Relaxed surfaces of CaLa2Se4 (I-42d)

Miller indices refer to the conventional cell with roughly a = 9.1 Å, c = 9.1 Å. A slab's termination, or an adsorbate's site, needn't be the most stable one. Unless it was free, the lattice is the bulk crystal's, which may come from another functional.

A (100) slab (6 Ca, 12 La and 24 Se atoms), relaxed in r2SCAN+rVV10 with the first 16 atoms held:
42
Lattice="8.9865 0 0 0 9.0642 0 0 0 29.1197" pbc="T T F"
Se 7.369 4.057 12.313
Se 6.11 7.274 12.313
La 6.74 1.133 12.815
Se 0.655 0.475 13.275
Se 3.838 1.791 13.275
La 1.157 3.399 13.904
La 3.337 7.931 13.904
Se 3.838 5.008 14.534
Se 0.655 6.323 14.534
La 6.74 5.665 14.994
Se 7.369 2.742 15.496
Se 6.11 8.589 15.496
Ca 0 0 16.151
Ca 4.493 2.266 16.151
Se 1.617 2.742 16.806
Se 2.876 8.589 16.806
Se 1.183 2.693 7.917
La 2.131 5.305 8.551
Se 5.048 5.121 8.747
Se 8.397 6.268 8.834
La 7.58 3.395 9.358
La 5.869 7.888 9.516
Se 5.063 1.707 9.943
Se 8.256 0.511 10.156
La 2.131 1.306 10.469
Se 2.889 7.495 10.72
Se 1.683 4.172 11.161
Ca 0.075 6.905 11.624
Ca 4.546 4.504 11.657
La 2.247 5.664 17.212
Se 5.118 5.03 17.642
Se 8.363 6.299 17.641
La 7.691 3.469 18.614
La 5.792 7.858 18.623
Se 8.394 0.409 19.202
La 2.247 1.137 19.245
Se 5.089 1.856 19.205
Se 1.418 3.967 20.107
Se 3.075 7.364 20.1
Ca 4.224 4.637 20.358
Ca 0.271 6.693 20.358
Se 6.738 5.671 20.856

A (100) slab (6 Ca, 12 La and 24 Se atoms), relaxed in r2SCAN+rVV10:
42
Lattice="8.9865 0 0 0 9.0642 0 0 0 29.1197" pbc="T T F"
Ca 0.477 8.99 8.179
Se 1.119 2.703 8.371
Se 3.128 8.259 8.361
La 2.275 5.461 9.178
Se 8.41 6.39 9.234
Se 5.12 4.98 9.514
La 7.702 3.452 10.051
La 5.642 7.842 10.071
Se 8.301 0.482 10.709
Se 5.186 1.717 10.716
La 2.312 1.158 11.087
Se 1.602 4.017 11.684
Se 2.827 7.278 11.684
Ca 8.966 6.851 12.295
Ca 4.491 4.495 12.355
Se 7.384 4.055 12.951
Se 6.074 7.264 12.955
La 6.709 1.124 13.43
Se 0.623 0.479 13.923
Se 3.809 1.791 13.921
La 1.127 3.399 14.56
La 3.287 7.931 14.56
Se 3.809 5.007 15.199
Se 0.623 6.319 15.197
La 6.709 5.674 15.69
Se 7.384 2.743 16.169
Se 6.074 8.598 16.165
Ca 4.491 2.303 16.764
Ca 8.966 9.011 16.825
Se 1.602 2.781 17.436
Se 2.827 8.584 17.436
La 2.312 5.64 18.033
Se 5.186 5.081 18.404
Se 8.301 6.316 18.411
La 5.642 8.02 19.049
La 7.702 3.346 19.068
Se 5.12 1.818 19.606
Se 8.41 0.409 19.885
La 2.275 1.337 19.941
Se 1.119 4.096 20.749
Se 3.128 7.603 20.759
Ca 0.477 6.872 20.941

A (100) slab (6 Ca, 12 La and 24 Se atoms), relaxed in r2SCAN+rVV10 with the first 14 atoms held:
42
Lattice="8.9865 0 0 0 9.0642 0 0 0 28.4643" pbc="T T F"
Ca 4.493 4.532 12.313
Ca 0 6.798 12.313
Se 7.369 4.057 12.969
Se 6.11 7.274 12.969
La 6.74 1.133 13.47
Se 0.655 0.475 13.93
Se 3.838 1.791 13.93
La 1.157 3.399 14.56
La 3.337 7.931 14.56
Se 3.838 5.008 15.189
Se 0.655 6.323 15.189
La 6.74 5.665 15.65
Se 7.369 2.742 16.151
Se 6.11 8.589 16.151
Se 1.251 2.88 8.091
Se 3.242 8.45 8.091
Ca 0.494 0.079 8.173
Ca 3.999 2.187 8.173
La 2.247 5.665 9.117
Se 5.088 4.865 9.166
Se 8.391 6.466 9.166
La 7.783 3.513 10.101
La 5.697 7.817 10.101
Se 8.336 0.587 10.653
Se 5.143 1.679 10.653
La 2.247 1.133 11.48
Se 1.583 4.055 11.521
Se 2.91 7.275 11.521
Ca 4.475 2.409 16.905
Ca 0.018 8.922 16.905
Se 1.648 2.848 17.399
Se 2.845 8.482 17.399
Se 5.178 5.08 18.309
Se 8.302 6.251 18.309
La 2.247 5.665 18.877
La 7.718 3.351 19.141
La 5.761 7.979 19.141
Se 8.376 0.452 19.617
Se 5.103 1.814 19.617
La 2.247 1.133 19.969
Se 1.127 3.767 20.843
Se 3.366 7.563 20.843

A (112) slab (6 Ca, 12 La and 24 Se atoms), relaxed in r2SCAN+rVV10 with the first 18 atoms held:
42
Lattice="7.805 0 0 0 12.7088 0 0 0 26.4734" pbc="T T F"
Se 6.122 1.607 11.274
Se 2.219 7.925 11.274
Se 0.912 3.857 11.51
Se 4.815 5.674 11.51
Se 3.326 11.139 12.064
Se 7.229 11.102 12.064
La 1.211 0.771 12.531
La 5.114 8.761 12.531
Se 3.529 2.497 13.376
La 6.369 3.948 13.426
La 2.466 5.584 13.426
Se 7.431 7.034 13.376
Ca 5.083 0 13.901
Ca 1.181 9.532 13.901
Se 7.393 1.57 14.964
Se 3.49 7.961 14.964
Se 6.086 10.212 15.2
Se 2.183 12.029 15.2
Se 3.271 9.799 7.951
Se 7.173 12.442 7.951
Se 5.844 4.645 8.381
Se 1.942 4.887 8.381
La 7.796 2.517 8.852
La 3.893 7.014 8.852
La 1.074 10.543 9.586
La 4.976 11.697 9.586
Se 2.4 0.787 9.686
Se 6.302 8.745 9.686
Ca 3.811 3.309 10.094
Ca 7.713 6.222 10.094
Se 4.705 4.663 16.182
Se 0.802 4.868 16.182
La 2.605 2.23 16.259
La 6.507 7.301 16.259
La 3.746 10.322 17.064
La 7.648 11.918 17.064
Se 4.901 0.474 17.406
Ca 6.671 2.89 17.393
Ca 2.768 6.642 17.393
Se 0.999 9.058 17.406
Se 1 1.404 18.555
Se 4.902 8.127 18.555

A (211) slab (6 Ca, 12 La and 24 Se atoms), relaxed in r2SCAN+rVV10 with the first 16 atoms held:
42
Lattice="7.805 0 0 0.0899 12.7636 0 0 0 26.6484" pbc="T T F"
Se 1.555 4.629 11.481
Se 5.496 6.467 11.494
Se 3.118 11.934 12.019
Se 7.02 11.916 11.988
Ca 1.271 1.545 12.467
La 5.249 9.499 12.453
Se 6.767 3.249 13.299
Se 2.9 7.792 13.328
La 3.872 4.755 13.399
Ca 7.805 6.327 13.385
La 5.143 0.741 13.817
La 1.346 10.313 13.872
Se 2.825 2.333 14.893
Se 6.803 8.697 14.904
Se 0.233 0.067 15.168
Se 4.186 10.992 15.154
Se 3.191 0.393 7.923
Se 4.464 5.243 8.341
Se 0.574 5.576 8.299
La 2.473 3.131 8.795
Ca 6.319 7.489 8.897
Se 0.05 1.405 9.52
Se 4.226 9.565 9.467
La 1.603 11.465 9.631
Ca 5.243 12.733 9.863
La 2.626 7.023 10.069
La 6.564 3.99 10.237
Se 0.345 8.887 10.71
Se 4.141 2.381 11.177
Se 5.553 5.613 15.597
Se 1.787 5.588 16.004
Ca 3.733 8.087 16.18
La 7.807 3.016 16.424
Ca 2.681 12.713 16.948
La 6.565 11.015 17.024
Se 5.385 1.136 17.055
Se 1.447 9.768 17.123
La 3.971 3.717 17.506
La 7.355 7.023 17.506
Se 5.319 8.847 18.448
Se 1.774 2.123 18.532
Se 6.534 4.516 18.739

A (213) slab (10 Ca, 20 La and 40 Se atoms), relaxed in r2SCAN+rVV10 with the first 29 atoms held:
70
Lattice="7.805 0 0 -2.6317 19.417 0 0 0 29.1257" pbc="T T F"
La 6.369 6.59 12.099
Se 3.529 5.157 12.326
Se 2.183 14.861 12.305
Se -1.719 13.077 12.65
La 2.482 18.085 12.721
Se 3.49 10.823 12.846
Ca 5.083 2.805 13.315
Se 4.8 16.551 13.878
Ca -1.451 19.102 13.919
Se -0.412 4.548 14.061
Se 4.597 7.818 14.232
Se 0.695 7.854 14.225
La 6.385 10.241 14.239
La -0.165 15.136 14.203
La 3.737 13.53 14.514
Se 2.183 2.384 14.72
Se 0.897 12.096 14.741
Se 6.086 0.6 15.065
La 2.482 5.608 15.136
Se 0.858 17.763 15.261
Ca 2.452 9.744 15.73
Se 4.8 4.074 16.294
Ca 6.354 6.625 16.334
Se 4.761 11.488 16.476
La -0.165 2.659 16.618
Se -1.937 14.793 16.64
Se 1.966 14.757 16.647
La 3.753 17.181 16.654
La 3.737 1.053 16.929
Se 0.709 18.247 8.1
Se 2.336 2.551 8.965
Se 3.223 13.187 9.424
Se -0.69 13.469 9.36
La 1.32 15.6 9.434
La 4.914 1.134 9.503
Ca 3.585 5.265 9.451
La -1.367 19.058 9.843
Se 4.614 8.062 9.91
Se 3.745 17.561 9.855
Se 5.987 3.802 10.315
Se 0.888 6.142 10.283
La 5.218 11.238 10.301
Ca 5.055 15.098 10.841
Se -0.247 9.724 11.442
Ca 1.148 12.276 11.433
La 1.079 3.39 11.605
Se -0.388 16.926 11.612
Se 7.159 0.901 11.844
La 2.436 8.143 11.836
Se 3.275 0.873 11.909
Se -0.455 9.345 17.096
Se -1.733 19.128 17.069
Se 3.436 7.536 17.464
Se 0.844 5.34 17.592
La -0.05 12.359 17.569
Ca -0.174 16.762 17.932
Ca 4.134 13.6 18.657
Se 2.104 18.418 18.826
La 4.971 9.656 18.944
Se 2.256 10.931 19.022
La 3.783 4.833 19.063
Se 1.874 2.301 19.213
Se 5.877 2.507 19.292
La 1.086 8.025 19.265
Se 5.158 16.563 19.567
La 7.488 0.003 19.689
Se 6.133 6.846 19.773
Se 6.161 12.083 19.982
Ca 0.057 4.448 20.182
Se 2.184 6.108 21.131
